Relaxed crystal structures

NaN3 (I4/mcm), relaxed in PBEsol:
{"group": "I4/mcm", "cell": {"a": 5.674, "c": 6.205}, "sites": [["Na", "4a", 0, 0, 0.25], ["N", "4d", 0, 0.5, 0], ["N", "8h", 0.1468, 0.6468, 0]]}

NaN3 (C2/m), relaxed in PBEsol:
{"group": "C2/m", "cell": {"a": 6.245, "b": 3.664, "c": 5.346, "beta": 108.92}, "sites": [["Na", "2a", 0, 0, 0], ["N", "2d", 0, 0.5, 0.5], ["N", "4i", 0.0938, 0.5, 0.7301]]}

NaN3 (P-6m2), relaxed in r2SCAN:
{"group": "P-6m2", "cell": {"a": 3.537, "c": 5.29}, "sites": [["Na", "1c", "1/3", "2/3", 0], ["N", "1b", 0, 0, 0.5], ["N", "2g", 0, 0, 0.2783]]}

NaN3 (Cm), relaxed in r2SCAN:
{"group": "Cm", "cell": {"a": 6.065, "b": 3.542, "c": 5.259, "beta": 95.73}, "sites": [["Na", "2a", 0, 0, 0], ["N", "2a", 0.3071, 0, 0.7174], ["N", "2a", 0.3354, 0, 0.5001], ["N", "2a", 0.3637, 0, 0.2828]]}

Na4BN2(N3) (P2/m), relaxed in r2SCAN:
{"group": "P2/m", "cell": {"a": 5.05, "b": 4.873, "c": 5.724, "beta": 109.52}, "sites": [["B", "1a", 0, 0, 0], ["N", "1e", 0.5, 0.5, 0], ["N", "2m", 0.1618, 0, 0.2413], ["N", "2n", 0.6441, 0.5, 0.209], ["Na", "2m", 0.6788, 0, 0.3235], ["Na", "2n", 0.1684, 0.5, 0.2988]]}
